Relaxed point defects in Ga4Sb3As (I-42m)

Each is one defect in a periodic cell, named by the atoms that it adds and removes. Nearby atoms may have rearranged, and its site needn't be the most stable one. Unless it was free, the lattice is the bulk crystal's, which may come from another functional.

One interstitial Zn atom (As16Ga64Sb48Zn, charge +2), relaxed in r2SCAN+rVV10:
129
Lattice="0 -11.9814 -11.9701 -11.9814 0 -11.9701 11.9814 0 -11.9701" pbc="T T T"
Ga 1.417 -10.562 -31.366
As -5.955 -11.922 -29.872
Sb -2.979 -8.965 -29.915
Sb 2.989 -8.991 -29.925
Ga -1.419 -10.565 -28.489
Ga 4.577 -10.555 -28.486
Ga 1.423 -7.404 -28.486
Sb -8.97 -11.963 -26.914
Sb -2.981 -11.974 -26.923
Sb 2.984 -11.965 -26.949
Sb -5.971 -8.96 -26.91
Sb 0.012 -8.994 -26.949
Ga -4.418 -10.413 -25.374
Ga 1.575 -10.402 -25.375
Ga 7.585 -10.373 -25.386
Ga -1.586 -7.594 -25.413
Ga 4.434 -7.547 -25.373
Ga 1.611 -4.397 -25.387
Sb 5.921 -11.926 -24.003
As 3.005 -8.974 -23.95
Sb 0.052 -6.056 -24.004
Sb -5.981 -11.979 -23.925
Sb 0.011 -11.97 -23.928
Sb -11.936 -11.932 -23.901
As -8.962 -8.959 -23.925
As -2.984 -8.996 -23.946
Sb -5.963 -5.96 -23.919
Ga -1.398 -4.44 -22.561
Ga -7.559 -10.401 -22.495
Ga -1.575 -10.405 -22.487
Ga 4.41 -10.364 -22.475
Ga 10.412 -10.369 -22.489
Ga -4.42 -7.598 -22.509
Ga 1.616 -7.567 -22.475
Ga 7.577 -7.547 -22.485
Ga 4.434 -4.401 -22.488
Ga 1.609 -1.565 -22.491
Zn -3.836 -3.837 -21.867
Sb 2.993 -11.96 -20.954
Sb 0.022 -8.988 -20.954
Sb -8.973 -11.968 -20.94
Sb -2.983 -11.973 -20.94
Sb 8.992 -11.944 -20.931
Sb -11.972 -8.971 -20.937
Sb -5.988 -8.986 -20.939
Sb 5.999 -8.965 -20.944
Sb -2.942 -6.106 -20.883
Sb -8.987 -5.987 -20.938
Sb 3.015 -5.977 -20.945
Sb 0.034 -2.984 -20.931
Ga -4.551 -10.549 -19.396
Ga 1.436 -10.545 -19.366
Ga 7.416 -10.517 -19.381
Ga -7.425 -7.424 -19.397
Ga 4.579 -7.398 -19.385
Ga 10.571 -7.394 -19.39
Ga 1.463 -4.559 -19.385
Ga 7.422 -4.557 -19.392
Ga -1.432 -1.428 -19.4
Ga 4.587 -1.405 -19.392
Ga -1.277 -7.461 -19.272
Ga -4.599 -4.603 -19.294
As -5.975 -11.962 -17.956
As 6 -5.976 -17.956
As -0.011 -0.006 -17.968
As 0.009 -11.971 -17.948
Sb -2.984 -8.974 -17.937
Sb 3.012 -8.967 -17.941
As -6.024 -6.026 -17.917
As 0.06 -5.951 -17.904
Sb -8.976 -2.988 -17.933
Sb -2.995 -2.992 -17.938
Sb 3.014 -2.972 -17.947
Ga -1.386 -10.544 -16.494
Ga 4.575 -10.52 -16.472
Ga -4.552 -7.404 -16.482
Ga 1.46 -7.403 -16.472
Ga 7.409 -7.399 -16.514
Ga -7.399 -4.554 -16.481
Ga -1.411 -4.563 -16.481
Ga 4.579 -4.565 -16.515
Ga 10.567 -4.562 -16.518
Ga -4.566 -1.411 -16.48
Ga 1.412 -1.414 -16.519
Ga 7.418 -1.41 -16.52
Sb -3 -11.955 -14.973
Sb -5.992 -8.979 -14.963
Sb -8.978 -5.994 -14.965
Sb 9.001 -5.988 -14.974
Sb -11.956 -3.001 -14.972
Sb 0.007 -2.978 -14.953
Sb 5.988 -2.973 -14.975
Sb 0.017 -8.967 -14.945
Sb -2.987 -5.978 -14.946
Sb 3.022 -5.967 -14.94
Sb -5.979 -2.987 -14.944
Ga 7.561 -4.413 -13.456
Ga 10.527 -1.453 -13.472
Ga 1.607 -10.372 -13.4
Ga -1.564 -7.552 -13.4
Ga 4.433 -7.546 -13.397
Ga -4.404 -4.404 -13.394
Ga 1.566 -4.418 -13.403
Ga -7.553 -1.56 -13.4
Ga -1.566 -1.564 -13.396
Ga 4.38 -1.582 -13.441
As 9.029 -2.939 -12.061
As -2.992 -8.966 -11.962
Sb -5.977 -5.978 -11.96
Sb 0 -5.981 -11.954
As -8.967 -2.988 -11.963
As -2.984 -2.983 -11.96
As 2.981 -2.983 -11.975
Ga 7.534 -1.394 -10.587
Ga 1.578 -7.557 -10.522
Ga -1.571 -4.402 -10.515
Ga 4.38 -4.417 -10.538
Ga -4.402 -1.57 -10.515
Ga 1.573 -1.573 -10.515
Sb -2.984 -5.978 -8.97
Sb -5.979 -2.983 -8.969
Sb 0.006 -2.984 -8.967
Sb 5.874 -2.944 -8.909
Ga 1.429 -4.553 -7.423
Ga -1.411 -1.41 -7.416
Ga 4.517 -1.28 -7.301
As 0.014 -5.974 -5.983
Sb -2.985 -2.983 -5.98
Ga 1.435 -1.385 -4.523

One interstitial Zn atom (As16Ga64Sb48Zn), relaxed in r2SCAN+rVV10:
129
Lattice="0 -11.9814 -11.9701 -11.9814 0 -11.9701 11.9814 0 -11.9701" pbc="T T T"
Ga 1.404 -10.578 -31.365
Sb 2.938 -9.05 -29.886
Ga -1.417 -10.566 -28.497
Ga 4.572 -10.575 -28.482
Ga 1.41 -7.415 -28.48
Sb 2.992 -11.979 -26.955
Sb 0.006 -8.994 -26.952
Sb -5.982 -8.996 -26.943
Ga -4.406 -10.436 -25.412
Ga 1.58 -10.407 -25.392
Ga 7.565 -10.41 -25.388
Ga -1.547 -7.572 -25.411
Ga 4.418 -7.566 -25.392
Ga 1.577 -4.417 -25.387
As -2.941 -9.042 -24.015
As 2.999 -8.988 -23.953
Sb 0.005 -5.998 -23.951
Ga -4.338 -7.645 -22.562
Ga -7.575 -10.417 -22.514
Ga -1.562 -10.423 -22.509
Ga 4.414 -10.409 -22.507
Ga 10.407 -10.407 -22.505
Ga 1.58 -7.571 -22.506
Ga 7.569 -7.568 -22.505
Ga -1.561 -4.408 -22.511
Ga 4.417 -4.416 -22.505
Ga 1.577 -1.575 -22.505
Zn -5.994 -6.005 -21.059
Sb -5.994 -9.001 -20.957
Sb 0.002 -8.995 -20.964
Sb 5.992 -8.99 -20.957
Sb -2.975 -5.996 -20.96
Sb 2.999 -5.994 -20.955
Sb 0.004 -2.99 -20.953
Ga -4.559 -10.565 -19.398
Ga 1.426 -10.559 -19.399
Ga 7.418 -10.561 -19.402
Ga -7.476 -7.473 -19.355
Ga -1.412 -7.426 -19.396
Ga 4.572 -7.416 -19.399
Ga 10.561 -7.418 -19.402
Ga 1.422 -4.568 -19.404
Ga 7.417 -4.566 -19.401
Ga -4.512 -4.522 -19.363
Ga -1.41 -1.413 -19.394
Ga 4.566 -1.421 -19.403
As 0.003 -11.98 -17.962
Sb -2.996 -8.986 -17.956
Sb 3 -8.989 -17.955
Sb 8.988 -8.987 -17.961
As -5.991 -5.993 -17.979
As 0.003 -5.99 -17.965
As 5.995 -5.99 -17.963
Sb -8.98 -2.997 -17.956
Sb 2.999 -3 -17.964
As -5.982 -0.003 -17.964
As 0 -0.005 -17.966
Sb -2.938 -2.948 -17.92
Ga -1.42 -10.562 -16.518
Ga 4.578 -10.57 -16.514
Ga -4.577 -7.406 -16.516
Ga 1.418 -7.409 -16.516
Ga 7.41 -7.414 -16.517
Ga -7.401 -4.576 -16.514
Ga -1.406 -4.572 -16.511
Ga 4.574 -4.572 -16.516
Ga 10.57 -4.575 -16.514
Ga -4.563 -1.414 -16.514
Ga 1.421 -1.422 -16.528
Ga 7.408 -1.417 -16.517
Sb -5.991 -8.99 -14.974
Sb -0.001 -8.986 -14.973
Sb -8.987 -5.994 -14.974
Sb -2.993 -5.989 -14.974
Sb 2.993 -5.989 -14.971
Sb 8.993 -5.997 -14.974
Sb -5.984 -2.991 -14.974
Sb -0.001 -2.994 -14.983
Sb 5.99 -2.99 -14.971
Sb -2.988 -0.009 -14.982
Ga 1.568 -10.412 -13.421
Ga -1.574 -7.563 -13.42
Ga 4.408 -7.58 -13.434
Ga -4.414 -4.416 -13.421
Ga 1.551 -4.412 -13.44
Ga 7.58 -4.408 -13.433
Ga -7.561 -1.571 -13.418
Ga -1.573 -1.579 -13.422
Ga 10.412 -1.572 -13.422
Ga 4.409 -1.548 -13.441
As -2.994 -8.987 -11.982
As 2.991 -8.992 -11.987
Sb -5.988 -5.992 -11.982
Sb 0.001 -5.99 -11.983
Sb 5.995 -5.994 -11.996
As -8.982 -2.994 -11.98
As -2.994 -2.995 -11.981
As 8.994 -2.993 -11.984
As 2.946 -2.945 -12.044
Sb -5.985 -0.002 -11.982
Sb 0.001 -0.001 -11.985
Sb 5.991 0.001 -11.983
Ga 4.342 -4.347 -10.593
Ga 1.567 -7.578 -10.542
Ga -1.574 -4.414 -10.538
Ga -4.411 -1.574 -10.536
Ga 1.564 -1.564 -10.541
Ga 7.579 -1.564 -10.543
Sb -0.001 -8.993 -8.985
Sb -2.991 -5.991 -8.987
Sb 2.984 -5.994 -8.988
Sb -5.989 -2.994 -8.986
Sb 0.004 -2.993 -8.993
Sb 5.995 -2.984 -8.991
Sb -8.99 -0.001 -8.985
Sb -2.987 -0.002 -8.99
Sb 2.992 -0.003 -8.993
Sb 8.993 0 -8.984
Ga 1.417 -4.561 -7.423
Ga -1.417 -1.424 -7.427
Ga 4.564 -1.417 -7.429
As 0.001 -5.997 -5.993
Sb -2.99 -2.996 -5.985
As -5.992 -0.001 -5.996
Ga 1.421 -1.421 -4.548
Sb 0.005 -2.995 -3
Sb -2.994 -0.001 -3.001
Sb 2.994 -0.001 -3
Sb 0 -0.002 -0.008

One interstitial Zn atom (As16Ga64Sb48Zn, charge +1, atomic moments summing to 0.6 μB), relaxed in r2SCAN+rVV10:
129
Lattice="0 -11.9814 -11.9701 -11.9814 0 -11.9701 11.9814 0 -11.9701" pbc="T T T"
Ga 1.403 -10.576 -31.387
Sb 2.952 -9.029 -29.901
Ga -1.422 -10.563 -28.501
Ga 4.582 -10.569 -28.483
Ga 1.41 -7.397 -28.483
Sb 2.987 -11.974 -26.955
Sb 0.007 -8.995 -26.956
Sb 5.988 -8.99 -26.933
Sb 2.991 -5.993 -26.934
Ga -4.424 -10.44 -25.414
Ga 1.576 -10.407 -25.39
Ga 7.567 -10.411 -25.385
Ga -1.549 -7.561 -25.414
Ga 4.415 -7.565 -25.384
Ga 1.571 -4.413 -25.386
As -2.943 -9.045 -24.016
Sb 5.986 -11.979 -23.947
As 2.993 -8.987 -23.95
Sb 0.002 -5.995 -23.949
Ga -4.335 -7.651 -22.568
Ga -7.584 -10.416 -22.519
Ga -1.562 -10.423 -22.499
Ga 4.412 -10.402 -22.504
Ga 10.401 -10.406 -22.51
Ga 1.578 -7.567 -22.504
Ga 7.564 -7.568 -22.504
Ga -1.567 -4.404 -22.519
Ga 4.414 -4.416 -22.505
Ga 1.575 -1.577 -22.509
Zn -5.998 -6.003 -21.093
Sb 2.989 -11.978 -20.962
Sb 8.983 -11.98 -20.958
Sb -5.982 -9.013 -20.958
Sb 0.003 -8.993 -20.96
Sb 5.989 -8.988 -20.956
Sb -2.968 -6.01 -20.962
Sb 2.996 -5.993 -20.958
Sb 0.003 -2.999 -20.958
Ga -4.546 -10.573 -19.378
Ga 1.421 -10.561 -19.395
Ga 7.409 -10.559 -19.405
Ga -7.46 -7.453 -19.351
Ga -1.41 -7.443 -19.381
Ga 4.567 -7.415 -19.405
Ga 10.554 -7.412 -19.407
Ga 1.423 -4.573 -19.406
Ga 7.411 -4.569 -19.404
Ga -4.534 -4.538 -19.359
Ga -1.414 -1.415 -19.418
Ga 4.569 -1.425 -19.406
As 5.986 -11.979 -17.967
Sb 2.995 -8.988 -17.962
Sb 8.982 -8.984 -17.964
As 0.003 -5.994 -17.967
As 5.988 -5.992 -17.969
Sb 2.998 -3 -17.965
As -0.005 -0.005 -17.971
Sb -2.994 -8.991 -17.941
As -5.995 -5.992 -17.944
Sb -8.993 -2.993 -17.942
Sb -2.961 -2.963 -17.936
Ga -1.415 -10.569 -16.509
Ga 4.564 -10.564 -16.518
Ga -4.568 -7.418 -16.498
Ga 1.417 -7.418 -16.52
Ga 7.404 -7.408 -16.523
Ga -7.419 -4.564 -16.499
Ga -1.415 -4.587 -16.516
Ga 4.573 -4.576 -16.521
Ga 10.561 -4.565 -16.518
Ga -4.587 -1.417 -16.518
Ga 1.418 -1.422 -16.531
Ga 7.415 -1.42 -16.518
Sb -0.002 -8.985 -14.97
Sb 5.992 -8.991 -14.975
Sb -2.996 -5.991 -14.965
Sb 2.992 -5.991 -14.975
Sb 8.986 -5.995 -14.976
Sb -5.991 -2.994 -14.963
Sb -0.011 -2.992 -14.988
Sb 5.987 -2.994 -14.976
Sb -2.992 -0.013 -14.987
Ga 1.561 -10.415 -13.423
Ga -1.576 -7.57 -13.415
Ga 4.392 -7.591 -13.433
Ga -4.419 -4.419 -13.414
Ga 1.544 -4.425 -13.443
Ga 7.588 -4.393 -13.435
Ga -7.572 -1.573 -13.415
Ga -1.58 -1.581 -13.421
Ga 10.415 -1.567 -13.424
Ga 4.42 -1.549 -13.443
As -3 -8.986 -11.979
As 2.983 -8.995 -11.984
Sb -5.992 -5.992 -11.978
Sb -0.007 -5.99 -11.976
Sb 5.99 -5.991 -12.006
As -8.987 -2.997 -11.979
As -2.999 -2.996 -11.979
As 8.994 -2.987 -11.984
As 2.939 -2.944 -12.045
Sb -5.992 -0.005 -11.976
Sb -0.003 -0.003 -11.987
Ga 4.334 -4.335 -10.595
Ga 1.563 -7.581 -10.548
Ga -1.583 -4.415 -10.533
Ga -4.417 -1.581 -10.532
Ga 1.559 -1.563 -10.53
Ga 7.578 -1.567 -10.549
Sb -0.007 -8.987 -8.988
Sb -2.999 -5.991 -8.988
Sb 2.967 -5.977 -8.99
Sb -5.993 -2.997 -8.986
Sb -0.006 -2.993 -8.99
Sb 5.975 -2.97 -8.988
Sb -8.987 -0.004 -8.987
Sb -2.994 -0.005 -8.989
Ga 1.406 -4.544 -7.409
Ga -1.423 -1.423 -7.425
Ga 4.537 -1.411 -7.411
As -0.009 -5.991 -5.995
Sb -2.997 -2.997 -5.991
As -5.992 -0.006 -5.994
As -0.003 0 -5.992
Ga 1.41 -1.411 -4.539
Sb -0.001 -2.996 -3
Sb -2.997 -0.002 -2.998
Sb 2.992 0 -2.997
Sb -0.002 -0.001 -0.005

One interstitial C atom (As6CGa24Sb18, charge +4), loosely relaxed in r2SCAN+rVV10:
49
Lattice="2.9953 -8.986 -5.9851 2.9953 8.986 -5.9851 8.986 -2.9953 5.9851" pbc="T T T"
Sb 5.995 -2.989 -8.938
Sb 8.966 -0.037 -8.928
Sb 6.015 2.896 -8.882
Ga 10.669 -1.43 -7.491
Ga 7.377 -4.604 -7.402
Ga 4.437 -1.517 -7.408
Ga 4.577 4.587 -7.444
Ga 7.403 1.279 -7.245
Sb 9.286 -3.251 -6.17
As 5.942 -5.992 -5.974
Sb 14.94 -3.008 -5.96
Sb 3.028 3.044 -5.979
As 5.939 6 -5.967
As 5.735 -0.067 -5.799
Ga 4.395 -4.65 -4.601
Ga 8.289 -1.587 -4.551
C 6.379 -1.366 -4.593
Ga 10.611 1.571 -4.648
Ga 7.406 4.591 -4.561
Ga 7.331 -7.405 -4.502
Ga 10.719 -4.708 -4.521
Ga 13.399 -1.397 -4.521
Ga 4.536 7.427 -4.498
Ga 4.408 1.513 -4.39
Sb 5.675 -2.768 -3.177
Sb 8.944 -5.951 -3.07
Sb 11.992 -2.985 -3.002
Sb 2.815 0.064 -2.983
Sb 6.005 3.008 -3.01
Sb 9.179 0.174 -2.933
Ga 7.51 -4.234 -1.652
Ga 10.294 -7.557 -1.485
Ga 10.484 -1.525 -1.408
Ga 4.216 -1.442 -1.357
Ga 1.432 1.644 -1.371
Ga 7.5 1.555 -1.406
Ga 10.415 4.409 -1.43
Sb 5.977 -5.886 -0.122
As 8.941 -2.913 -0.124
As 8.988 -8.99 -0.01
Sb 11.84 -6.028 -0.017
Sb 5.917 0.012 0.012
As 9.068 2.904 -0.042
Ga 10.31 -4.337 1.371
Ga 7.559 -1.552 1.396
Ga 10.441 1.566 1.482
Sb 6.055 -3.023 2.912
Sb 8.932 0.035 2.95
Sb 9.029 -5.942 2.955

One interstitial C atom (As6CGa24Sb18), loosely relaxed in r2SCAN+rVV10:
49
Lattice="2.9953 -8.986 -5.9851 2.9953 8.986 -5.9851 8.986 -2.9953 5.9851" pbc="T T T"
Sb 5.982 -3.024 -9.035
Sb 8.999 0.017 -8.927
Sb 5.984 2.931 -8.882
Ga 4.586 -1.462 -7.47
Ga 7.4 -4.547 -7.414
Ga 4.547 4.531 -7.39
Ga 7.404 1.368 -7.314
Sb 9.078 -2.903 -6.239
As 5.817 -5.937 -6.115
As 5.99 5.976 -5.994
Sb 14.941 -2.978 -5.941
As 5.946 -0.08 -5.935
Sb 8.98 2.958 -5.9
Sb 3.105 -2.935 -5.824
As 11.842 -0.095 -5.643
Ga 7.125 -7.447 -4.741
Ga 10.503 -4.539 -4.728
Ga 7.448 -1.588 -4.637
Ga 4.514 1.372 -4.526
Ga 7.384 4.585 -4.512
Ga 4.606 7.417 -4.548
Ga 4.577 -4.647 -4.443
Ga 13.386 -1.526 -4.384
Ga 10.42 1.408 -4.326
Sb 8.991 -6.217 -3.341
Sb 6.084 -3.122 -2.968
Sb 11.902 -3.125 -2.979
Sb 5.938 2.973 -2.995
Sb 8.849 -0.108 -2.934
Sb 2.876 0.051 -2.943
Sb 11.966 2.983 -2.933
C 9.901 -8.069 -2.614
Ga 8.478 -9.479 -2.114
Ga 7.672 -4.711 -1.506
Ga 4.393 -1.636 -1.535
Ga 10.387 -1.632 -1.473
Ga 1.301 1.696 -1.517
Ga 7.472 1.522 -1.438
Ga 10.402 4.454 -1.443
Ga 10.366 -7.579 -0.756
As 9.023 -3.172 -0.12
As 8.957 2.992 -0.097
Sb 5.871 -0.064 -0.04
Sb 11.936 -0.055 -0.006
Ga 7.506 -1.804 1.201
Ga 10.377 1.613 1.346
Ga 10.373 -4.421 1.491
Sb 8.75 0.013 2.65
Sb 5.994 -2.943 2.998

One interstitial C atom (As6CGa24Sb18, charge +1, atomic moments summing to 0.5 μB), loosely relaxed in r2SCAN+rVV10:
49
Lattice="2.9953 -8.986 -5.9851 2.9953 8.986 -5.9851 8.986 -2.9953 5.9851" pbc="T T T"
Sb 5.994 -3.035 -9.081
Ga 4.31 -1.542 -7.739
Ga 7.689 1.571 -7.731
Ga 7.368 -4.499 -7.408
Ga 10.552 -1.434 -7.421
Ga 4.577 4.502 -7.394
As 5.988 0.026 -6.843
As 5.995 -5.978 -6.002
Sb 14.944 -3 -5.98
Sb 8.823 -2.841 -5.968
As 5.984 5.951 -5.977
Sb 3.131 2.839 -5.913
Sb 9 2.969 -5.938
C 6.008 0.006 -5.012
Ga 7.504 -7.379 -4.641
Ga 4.619 -4.516 -4.598
Ga 10.429 -4.522 -4.65
Ga 13.393 -1.405 -4.578
Ga 4.571 7.415 -4.593
Ga 10.601 1.39 -4.543
Ga 7.396 4.555 -4.533
Ga 7.341 -1.258 -4.275
Ga 4.669 1.264 -4.27
Sb 6.137 -9.027 -3.158
Sb 2.996 -5.925 -3.083
Sb 11.825 -2.928 -3.138
Sb 8.982 -5.964 -3.008
Sb 12 2.945 -2.96
Sb 8.973 5.963 -2.974
Sb 5.971 -3.026 -2.918
Sb 2.918 -0.044 -2.884
Sb 9.097 0.035 -2.883
Sb 6 3.056 -2.908
Ga 10.415 -7.537 -1.477
Ga 7.57 -4.433 -1.408
Ga 4.399 -1.598 -1.4
Ga 10.44 -1.606 -1.351
Ga 1.528 1.593 -1.411
Ga 7.605 1.606 -1.438
Ga 10.407 4.385 -1.446
As 8.998 -8.97 -0.044
Sb 11.965 -5.961 -0.002
As 8.979 -3.015 0.049
Sb 6.043 -0.014 -0.043
As 8.979 3.012 0.021
Ga 10.427 1.492 1.369
Ga 10.388 -4.431 1.481
Ga 7.552 -1.584 1.468
Sb 8.985 0.007 2.987
